Relaxed structures: P63/mmc Hf3Al3C5(0001) on F-43m CdSe(110)

11 cells of Hf3Al3C5(0001) on 4 of CdSe(110), with [5-4-10] along [1-10]; the film is strained by +3.8% and −2.6% in the plane and −0.2% along its normal. The learned potential PET-MAD placed the film on the substrate, for up to three pairs of terminations. DFT then relaxed up to 6 Å on each side of the interface, with the rest of the substrate held and the rest of the film rigid, and the same atoms of each slab alone.

The interface (33 Al, 55 C, 44 Cd, 33 Hf and 44 Se atoms), relaxed in r2SCAN+rVV10:
209
Lattice="8.6421 0 0 0 12.2218 0 0 0 50.4" pbc="T T F"
Se 2.166 1.693 7.11
Se 6.487 1.693 7.11
Se 2.166 7.804 7.11
Se 6.487 7.804 7.11
Cd 0.005 0.479 7.842
Cd 4.326 0.479 7.842
Cd 0.005 6.59 7.842
Cd 4.326 6.59 7.842
Cd 2.165 3.071 9.335
Cd 6.486 3.071 9.335
Cd 2.165 9.182 9.335
Cd 6.486 9.182 9.335
Se 0.004 4.598 9.504
Se 4.325 4.598 9.504
Se 0.004 10.708 9.504
Se 4.325 10.708 9.504
Se 2.165 1.574 11.572
Se 6.486 1.574 11.572
Se 2.165 7.685 11.572
Se 6.486 7.685 11.572
Cd 0.005 0.041 11.661
Cd 4.326 0.041 11.661
Cd 0.005 6.152 11.661
Cd 4.326 6.152 11.661
Cd 2.16 3.056 13.767
Cd 6.482 3.056 13.767
Se 0 4.583 13.767
Se 4.321 4.583 13.767
Cd 2.16 9.166 13.767
Cd 6.482 9.166 13.767
Se 0 10.694 13.767
Se 4.321 10.694 13.767
Cd 0 0 15.927
Cd 4.321 0 15.927
Se 2.16 1.528 15.927
Se 6.482 1.528 15.927
Cd 0 6.111 15.927
Cd 4.321 6.111 15.927
Se 2.16 7.639 15.927
Se 6.482 7.639 15.927
Cd 2.16 3.056 18.088
Cd 6.482 3.056 18.088
Se 0 4.583 18.088
Se 4.321 4.583 18.088
Cd 2.16 9.166 18.088
Cd 6.482 9.166 18.088
Se 0 10.694 18.088
Se 4.321 10.694 18.088
Cd 0 0 20.248
Cd 4.321 0 20.248
Se 2.16 1.528 20.248
Se 6.482 1.528 20.248
Cd 0 6.111 20.248
Cd 4.321 6.111 20.248
Se 2.16 7.639 20.248
Se 6.482 7.639 20.248
Cd 2.16 3.056 22.409
Cd 6.482 3.056 22.409
Se 0 4.583 22.409
Se 4.321 4.583 22.409
Cd 2.16 9.166 22.409
Cd 6.482 9.166 22.409
Se 0 10.694 22.409
Se 4.321 10.694 22.409
Cd 0.01 0.15 24.463
Cd 4.381 0.107 24.477
Se 2.152 7.543 24.499
Se 2.195 1.596 24.613
Cd 4.308 6.039 24.585
Cd 8.577 6.098 24.579
Se 6.415 7.616 24.581
Se 6.508 1.655 24.677
Se 0.073 10.536 26.329
Cd 2.332 9.198 26.516
Se 4.443 10.768 26.587
Cd 1.918 3.021 26.831
Se 4.17 4.554 26.75
Se 8.476 4.705 26.819
Cd 6.538 9.13 26.752
Cd 6.371 3.069 26.953
Se 1.336 1.341 28.832
Cd 1.468 5.383 28.835
Se 2.575 7.879 28.834
Cd 3.681 11.845 28.85
Cd 4.769 6.089 28.852
Cd 0.344 10.967 28.86
Se 6.758 8.118 29.205
Se 5.832 1.945 29.397
Al 1.055 1.366 31.284
Al 1.775 4.674 31.289
Al 7.983 6.943 31.33
Al 2.544 8.009 31.286
Al 5.73 9.082 31.308
Al 0.188 10.252 31.299
Al 3.384 11.336 31.339
Al 6.474 0.314 31.36
Al 4.212 2.448 31.369
Al 7.185 3.494 31.355
Al 4.909 5.74 31.374
C 8.493 5.031 31.991
C 7.837 1.716 32.114
C 2.342 2.833 32.07
C 0.695 8.367 32.07
C 3.879 9.461 32.074
C 6.966 10.64 32.058
C 4.677 0.63 32.221
C 5.429 3.92 32.21
C 3.07 6.176 32.172
C 6.214 7.261 32.231
C 1.545 11.748 32.168
Hf 2.867 0.987 33.601
Hf 0.508 3.22 33.569
Hf 3.634 4.347 33.603
Hf 6.768 5.448 33.619
Hf 1.299 6.574 33.592
Hf 4.42 7.659 33.588
Hf 7.568 8.775 33.596
Hf 2.079 9.91 33.573
Hf 5.226 11.012 33.609
Hf 8.389 12.127 33.589
Hf 5.996 2.111 33.658
C 1.771 4.698 34.836
C 0.221 10.255 34.836
C 6.519 0.254 34.875
C 1.008 1.38 34.855
C 4.151 2.48 34.886
C 7.303 3.584 34.867
C 4.935 5.812 34.873
C 8.08 6.929 34.862
C 2.564 8.034 34.855
C 5.722 9.153 34.864
C 3.369 11.36 34.856
Hf 4.68 0.632 36.233
Hf 7.832 1.745 36.222
Hf 2.322 2.855 36.212
Hf 5.462 3.965 36.231
Hf 8.608 5.08 36.212
Hf 3.109 6.193 36.228
Hf 6.251 7.301 36.226
Hf 0.753 8.412 36.212
Hf 3.89 9.516 36.211
Hf 7.036 10.631 36.215
Hf 1.541 11.746 36.226
C 2.851 1.009 37.557
C 5.993 2.12 37.557
C 0.494 3.232 37.557
C 3.636 4.343 37.557
C 6.779 5.454 37.557
C 1.279 6.565 37.557
C 4.422 7.676 37.557
C 7.565 8.787 37.557
C 2.065 9.898 37.557
C 5.208 11.009 37.557
C 8.35 12.12 37.557
Hf 6.499 0.262 38.845
Hf 0.999 1.373 38.845
Hf 4.142 2.484 38.845
Hf 7.284 3.595 38.845
Hf 1.785 4.706 38.845
Hf 4.927 5.817 38.845
Hf 8.07 6.928 38.845
Hf 2.57 8.039 38.845
Hf 5.713 9.15 38.845
Hf 0.213 10.261 38.845
Hf 3.356 11.372 38.845
C 4.69 0.645 40.234
C 7.832 1.757 40.234
C 2.333 2.868 40.234
C 5.475 3.979 40.234
C 8.618 5.09 40.234
C 3.118 6.201 40.234
C 6.261 7.312 40.234
C 0.761 8.423 40.234
C 3.904 9.534 40.234
C 7.046 10.645 40.234
C 1.547 11.756 40.234
Al 2.853 1.016 41.134
Al 5.996 2.127 41.134
Al 0.496 3.239 41.134
Al 3.639 4.35 41.134
Al 6.782 5.461 41.134
Al 1.282 6.572 41.134
Al 4.425 7.683 41.134
Al 7.567 8.794 41.134
Al 2.068 9.905 41.134
Al 5.21 11.016 41.134
Al 8.353 12.127 41.134
C 2.835 1.014 43.096
C 5.977 2.125 43.096
C 0.478 3.236 43.096
C 3.62 4.347 43.096
C 6.763 5.458 43.096
C 1.263 6.569 43.096
C 4.406 7.68 43.096
C 7.549 8.791 43.096
C 2.049 9.902 43.096
C 5.192 11.013 43.096
C 8.334 12.124 43.096
Al 4.718 0.657 43.306
Al 7.861 1.768 43.306
Al 2.361 2.879 43.306
Al 5.503 3.99 43.306
Al 0.004 5.101 43.306
Al 3.147 6.213 43.306
Al 6.289 7.324 43.306
Al 0.79 8.435 43.306
Al 3.932 9.546 43.306
Al 7.075 10.657 43.306
Al 1.575 11.768 43.306

The strained slab of P63/mmc Hf3Al3C5(0001) alone (33 Al, 55 C and 33 Hf atoms), relaxed in r2SCAN+rVV10:
121
Lattice="8.6421 0 0 0 12.2218 0 0 0 25.6" pbc="T T F"
Al 6.48 0.234 6.846
Al 0.98 1.345 6.846
Al 4.123 2.456 6.846
Al 7.265 3.567 6.846
Al 1.766 4.678 6.846
Al 4.908 5.789 6.846
Al 8.051 6.9 6.846
Al 2.551 8.011 6.846
Al 5.694 9.123 6.846
Al 0.194 10.234 6.846
Al 3.337 11.345 6.846
C 4.624 0.598 7.431
C 7.767 1.709 7.431
C 2.267 2.82 7.431
C 5.41 3.931 7.431
C 8.552 5.042 7.431
C 3.053 6.153 7.431
C 6.195 7.264 7.431
C 0.696 8.375 7.431
C 3.838 9.486 7.431
C 6.981 10.598 7.431
C 1.481 11.709 7.431
Hf 2.857 1.007 9.076
Hf 5.999 2.118 9.076
Hf 0.499 3.229 9.076
Hf 3.642 4.34 9.076
Hf 6.785 5.451 9.076
Hf 1.285 6.562 9.076
Hf 4.428 7.673 9.076
Hf 7.57 8.784 9.076
Hf 2.071 9.895 9.076
Hf 5.213 11.007 9.076
Hf 8.356 12.118 9.076
C 6.493 0.253 10.267
C 0.993 1.364 10.267
C 4.136 2.475 10.267
C 7.279 3.586 10.267
C 1.779 4.697 10.267
C 4.922 5.808 10.267
C 8.064 6.92 10.267
C 2.565 8.03 10.267
C 5.707 9.142 10.267
C 0.208 10.253 10.267
C 3.35 11.364 10.267
Hf 4.662 0.628 11.646
Hf 7.804 1.739 11.646
Hf 2.305 2.85 11.646
Hf 5.447 3.961 11.646
Hf 8.59 5.072 11.646
Hf 3.09 6.184 11.646
Hf 6.233 7.295 11.646
Hf 0.733 8.406 11.646
Hf 3.876 9.517 11.646
Hf 7.019 10.628 11.646
Hf 1.519 11.739 11.646
C 2.829 1.003 12.972
C 5.972 2.114 12.972
C 0.472 3.226 12.972
C 3.615 4.337 12.972
C 6.758 5.448 12.972
C 1.258 6.559 12.972
C 4.401 7.67 12.972
C 7.543 8.781 12.972
C 2.044 9.892 12.972
C 5.186 11.003 12.972
C 8.329 12.114 12.972
Hf 6.477 0.256 14.26
Hf 0.978 1.367 14.26
Hf 4.12 2.478 14.26
Hf 7.263 3.589 14.26
Hf 1.763 4.7 14.26
Hf 4.906 5.811 14.26
Hf 8.049 6.922 14.26
Hf 2.549 8.033 14.26
Hf 5.691 9.144 14.26
Hf 0.192 10.255 14.26
Hf 3.335 11.366 14.26
C 4.668 0.639 15.649
C 7.811 1.751 15.649
C 2.311 2.862 15.649
C 5.454 3.973 15.649
C 8.596 5.084 15.649
C 3.097 6.195 15.649
C 6.239 7.306 15.649
C 0.74 8.417 15.649
C 3.882 9.528 15.649
C 7.025 10.639 15.649
C 1.525 11.75 15.649
Al 2.832 1.01 16.549
Al 5.974 2.122 16.549
Al 0.475 3.233 16.549
Al 3.618 4.344 16.549
Al 6.76 5.455 16.549
Al 1.261 6.566 16.549
Al 4.403 7.677 16.549
Al 7.546 8.788 16.549
Al 2.046 9.899 16.549
Al 5.189 11.01 16.549
Al 8.331 12.121 16.549
C 2.813 1.008 18.51
C 5.956 2.119 18.51
C 0.456 3.23 18.51
C 3.599 4.341 18.51
C 6.742 5.452 18.51
C 1.242 6.563 18.51
C 4.385 7.674 18.51
C 7.527 8.785 18.51
C 2.028 9.896 18.51
C 5.17 11.007 18.51
C 8.313 12.118 18.51
Al 4.696 0.651 18.721
Al 7.839 1.762 18.721
Al 2.34 2.873 18.721
Al 5.482 3.984 18.721
Al 8.625 5.096 18.721
Al 3.125 6.207 18.721
Al 6.268 7.318 18.721
Al 0.768 8.429 18.721
Al 3.911 9.54 18.721
Al 7.053 10.651 18.721
Al 1.554 11.762 18.721

The interface (33 Al, 55 C, 44 Cd, 33 Hf and 44 Se atoms), relaxed in r2SCAN+rVV10:
209
Lattice="8.6421 0 0 0 12.2218 0 0 0 50.4" pbc="T T F"
Se 2.166 1.693 7.123
Se 6.487 1.693 7.123
Se 2.166 7.804 7.123
Se 6.487 7.804 7.123
Cd 0.005 0.479 7.855
Cd 4.326 0.479 7.855
Cd 0.005 6.59 7.855
Cd 4.326 6.59 7.855
Cd 2.165 3.071 9.348
Cd 6.486 3.071 9.348
Cd 2.165 9.182 9.348
Cd 6.486 9.182 9.348
Se 0.004 4.598 9.518
Se 4.325 4.598 9.518
Se 0.004 10.708 9.518
Se 4.325 10.708 9.518
Se 2.165 1.574 11.585
Se 6.486 1.574 11.585
Se 2.165 7.685 11.585
Se 6.486 7.685 11.585
Cd 0.005 0.041 11.674
Cd 4.326 0.041 11.674
Cd 0.005 6.152 11.674
Cd 4.326 6.152 11.674
Cd 2.16 3.056 13.78
Cd 6.482 3.056 13.78
Se 0 4.583 13.78
Se 4.321 4.583 13.78
Cd 2.16 9.166 13.78
Cd 6.482 9.166 13.78
Se 0 10.694 13.78
Se 4.321 10.694 13.78
Cd 0 0 15.94
Cd 4.321 0 15.94
Se 2.16 1.528 15.94
Se 6.482 1.528 15.94
Cd 0 6.111 15.94
Cd 4.321 6.111 15.94
Se 2.16 7.639 15.94
Se 6.482 7.639 15.94
Cd 2.16 3.056 18.101
Cd 6.482 3.056 18.101
Se 0 4.583 18.101
Se 4.321 4.583 18.101
Cd 2.16 9.166 18.101
Cd 6.482 9.166 18.101
Se 0 10.694 18.101
Se 4.321 10.694 18.101
Cd 0 0 20.261
Cd 4.321 0 20.261
Se 2.16 1.528 20.261
Se 6.482 1.528 20.261
Cd 0 6.111 20.261
Cd 4.321 6.111 20.261
Se 2.16 7.639 20.261
Se 6.482 7.639 20.261
Cd 2.16 3.056 22.422
Cd 6.482 3.056 22.422
Se 0 4.583 22.422
Se 4.321 4.583 22.422
Cd 2.16 9.166 22.422
Cd 6.482 9.166 22.422
Se 0 10.694 22.422
Se 4.321 10.694 22.422
Se 6.419 1.356 24.434
Se 2.176 1.433 24.499
Cd 4.325 6.17 24.523
Cd 0.017 6.168 24.574
Se 2.17 7.703 24.614
Se 6.495 7.687 24.582
Cd 0.002 12.185 24.615
Cd 4.269 12.046 24.705
Cd 6.464 2.906 26.511
Cd 2.143 3.083 26.535
Se 4.346 4.513 26.573
Se 8.573 4.488 26.619
Cd 6.587 9.212 26.741
Cd 2.092 9.173 26.849
Se 0.027 10.811 26.907
Se 4.336 10.638 26.967
Cd 4.205 6.442 28.325
Se 1.81 7.314 28.694
Se 6.495 7.522 28.746
Se 2.276 1.739 28.753
Se 6.65 1.731 28.816
Cd 4.417 0.288 28.891
Cd 8.284 5.503 29.016
Cd 0.206 0.059 29.118
Al 3.214 2.264 31.217
Al 6.41 3.281 31.183
Al 1.746 7.796 31.191
Al 7.145 6.802 31.326
C 7.683 4.848 31.397
Al 4.86 8.909 31.414
Al 8.005 9.985 31.441
Al 2.532 11.117 31.436
Al 0.978 4.456 31.519
Al 4.065 5.565 31.533
C 0.607 11.525 31.519
Al 5.714 0.027 31.559
C 3.794 0.381 31.556
C 4.538 3.678 31.597
C 2.975 9.258 31.644
Al 0.125 1.229 31.684
C 2.179 5.937 31.719
C 5.28 7.039 31.742
C 8.508 8.141 31.671
C 6.131 10.36 31.67
C 6.893 1.509 31.831
C 1.406 2.621 31.792
Al 7.699 4.844 33.544
Al 3.792 0.41 33.583
Al 4.587 3.674 33.581
Al 8.534 8.144 33.612
Al 2.998 9.247 33.602
Al 6.151 10.36 33.634
Al 0.637 11.482 33.602
Al 6.912 1.534 33.726
Al 1.476 2.639 33.695
Al 2.216 5.973 33.654
Al 5.354 7.053 33.666
C 5.608 0 34.515
C 0.133 1.109 34.504
C 3.286 2.224 34.526
C 6.417 3.379 34.509
C 0.886 4.471 34.509
C 4.047 5.548 34.524
C 7.199 6.66 34.494
C 1.696 7.79 34.545
C 4.833 8.9 34.531
C 7.994 10.015 34.488
C 2.477 11.129 34.451
Hf 1.927 0.73 35.917
Hf 5.055 1.84 35.937
Hf 8.214 2.971 35.924
Hf 2.724 4.079 35.915
Hf 5.854 5.172 35.905
Hf 0.352 6.286 35.915
Hf 3.497 7.402 35.927
Hf 6.641 8.506 35.917
Hf 1.139 9.612 35.912
Hf 4.28 10.731 35.899
Hf 7.423 11.837 35.921
C 3.78 0.367 37.196
C 6.922 1.478 37.196
C 1.423 2.589 37.196
C 4.565 3.7 37.196
C 7.708 4.811 37.196
C 2.208 5.922 37.196
C 5.351 7.033 37.196
C 8.493 8.144 37.196
C 2.994 9.255 37.196
C 6.136 10.366 37.196
C 0.637 11.477 37.196
Hf 5.619 -0.001 38.553
Hf 0.12 1.11 38.553
Hf 3.263 2.221 38.553
Hf 6.405 3.332 38.553
Hf 0.905 4.443 38.553
Hf 4.048 5.554 38.553
Hf 7.191 6.665 38.553
Hf 1.691 7.776 38.553
Hf 4.834 8.887 38.553
Hf 7.976 9.998 38.553
Hf 2.477 11.11 38.553
C 1.955 0.737 39.919
C 5.097 1.848 39.919
C 8.24 2.959 39.919
C 2.74 4.07 39.919
C 5.883 5.181 39.919
C 0.383 6.292 39.919
C 3.526 7.403 39.919
C 6.669 8.514 39.919
C 1.169 9.625 39.919
C 4.312 10.736 39.919
C 7.454 11.847 39.919
Hf 3.815 0.374 41.105
Hf 6.958 1.485 41.105
Hf 1.458 2.596 41.105
Hf 4.601 3.707 41.105
Hf 7.744 4.818 41.105
Hf 2.244 5.929 41.105
Hf 5.387 7.04 41.105
Hf 8.529 8.151 41.105
Hf 3.03 9.262 41.105
Hf 6.172 10.373 41.105
Hf 0.673 11.485 41.105
C 0.091 1.083 42.804
C 3.234 2.194 42.804
C 6.376 3.305 42.804
C 0.877 4.417 42.804
C 4.019 5.528 42.804
C 7.162 6.639 42.804
C 1.662 7.75 42.804
C 4.805 8.861 42.804
C 7.947 9.972 42.804
C 2.448 11.083 42.804
C 5.591 12.194 42.804
Al 1.953 0.723 43.305
Al 5.096 1.834 43.305
Al 8.239 2.945 43.305
Al 2.739 4.056 43.305
Al 5.882 5.167 43.305
Al 0.382 6.278 43.305
Al 3.525 7.389 43.305
Al 6.667 8.5 43.305
Al 1.168 9.611 43.305
Al 4.31 10.722 43.305
Al 7.453 11.833 43.305

The strained slab of P63/mmc Hf3Al3C5(0001) alone (33 Al, 55 C and 33 Hf atoms), relaxed in r2SCAN+rVV10:
121
Lattice="8.6421 0 0 0 12.2218 0 0 0 25.6" pbc="T T F"
Al 5.659 0.032 6.873
Al 0.159 1.142 6.873
Al 3.302 2.253 6.873
Al 6.444 3.365 6.873
Al 0.945 4.475 6.873
Al 4.087 5.587 6.873
Al 7.23 6.698 6.873
Al 1.731 7.809 6.873
Al 4.873 8.92 6.873
Al 8.016 10.031 6.873
Al 2.516 11.142 6.873
C 3.77 0.381 7.077
C 6.913 1.492 7.077
C 1.413 2.603 7.077
C 4.556 3.714 7.077
C 7.699 4.825 7.077
C 2.199 5.936 7.077
C 5.341 7.047 7.077
C 8.484 8.158 7.077
C 2.985 9.269 7.077
C 6.127 10.381 7.077
C 0.628 11.492 7.077
Al 3.799 0.389 9.044
Al 6.942 1.5 9.044
Al 1.442 2.611 9.044
Al 4.585 3.722 9.044
Al 7.728 4.833 9.044
Al 2.228 5.944 9.044
Al 5.371 7.056 9.044
Al 8.513 8.167 9.044
Al 3.014 9.278 9.044
Al 6.156 10.389 9.044
Al 0.657 11.5 9.044
C 5.63 0.012 9.934
C 0.131 1.123 9.934
C 3.273 2.234 9.934
C 6.416 3.345 9.934
C 0.916 4.456 9.934
C 4.059 5.567 9.934
C 7.202 6.678 9.934
C 1.702 7.789 9.934
C 4.845 8.9 9.934
C 7.987 10.012 9.934
C 2.488 11.123 9.934
Hf 1.935 0.735 11.334
Hf 5.078 1.847 11.334
Hf 8.22 2.958 11.334
Hf 2.721 4.069 11.334
Hf 5.863 5.18 11.334
Hf 0.364 6.291 11.334
Hf 3.506 7.402 11.334
Hf 6.649 8.513 11.334
Hf 1.149 9.624 11.334
Hf 4.292 10.735 11.334
Hf 7.435 11.846 11.334
C 3.789 0.37 12.618
C 6.931 1.481 12.618
C 1.432 2.592 12.618
C 4.575 3.703 12.618
C 7.717 4.814 12.618
C 2.218 5.926 12.618
C 5.36 7.037 12.618
C 8.503 8.148 12.618
C 3.003 9.259 12.618
C 6.146 10.37 12.618
C 0.646 11.481 12.618
Hf 5.629 0.002 13.974
Hf 0.129 1.113 13.974
Hf 3.272 2.224 13.974
Hf 6.415 3.335 13.974
Hf 0.915 4.446 13.974
Hf 4.058 5.558 13.974
Hf 7.2 6.669 13.974
Hf 1.701 7.78 13.974
Hf 4.843 8.891 13.974
Hf 7.986 10.002 13.974
Hf 2.486 11.113 13.974
C 1.964 0.74 15.34
C 5.107 1.851 15.34
C 8.249 2.962 15.34
C 2.75 4.073 15.34
C 5.892 5.184 15.34
C 0.393 6.295 15.34
C 3.535 7.406 15.34
C 6.678 8.517 15.34
C 1.178 9.628 15.34
C 4.321 10.739 15.34
C 7.464 11.851 15.34
Hf 3.825 0.377 16.527
Hf 6.968 1.488 16.527
Hf 1.468 2.599 16.527
Hf 4.611 3.71 16.527
Hf 7.753 4.821 16.527
Hf 2.254 5.933 16.527
Hf 5.396 7.044 16.527
Hf 8.539 8.155 16.527
Hf 3.039 9.266 16.527
Hf 6.182 10.377 16.527
Hf 0.682 11.488 16.527
C 0.1 1.087 18.225
C 3.243 2.198 18.225
C 6.386 3.309 18.225
C 0.886 4.42 18.225
C 4.029 5.531 18.225
C 7.171 6.642 18.225
C 1.672 7.753 18.225
C 4.814 8.864 18.225
C 7.957 9.975 18.225
C 2.457 11.086 18.225
C 5.6 12.197 18.225
Al 1.963 0.726 18.727
Al 5.105 1.837 18.727
Al 8.248 2.948 18.727
Al 2.748 4.059 18.727
Al 5.891 5.17 18.727
Al 0.391 6.281 18.727
Al 3.534 7.392 18.727
Al 6.677 8.503 18.727
Al 1.177 9.614 18.727
Al 4.32 10.726 18.727
Al 7.462 11.837 18.727
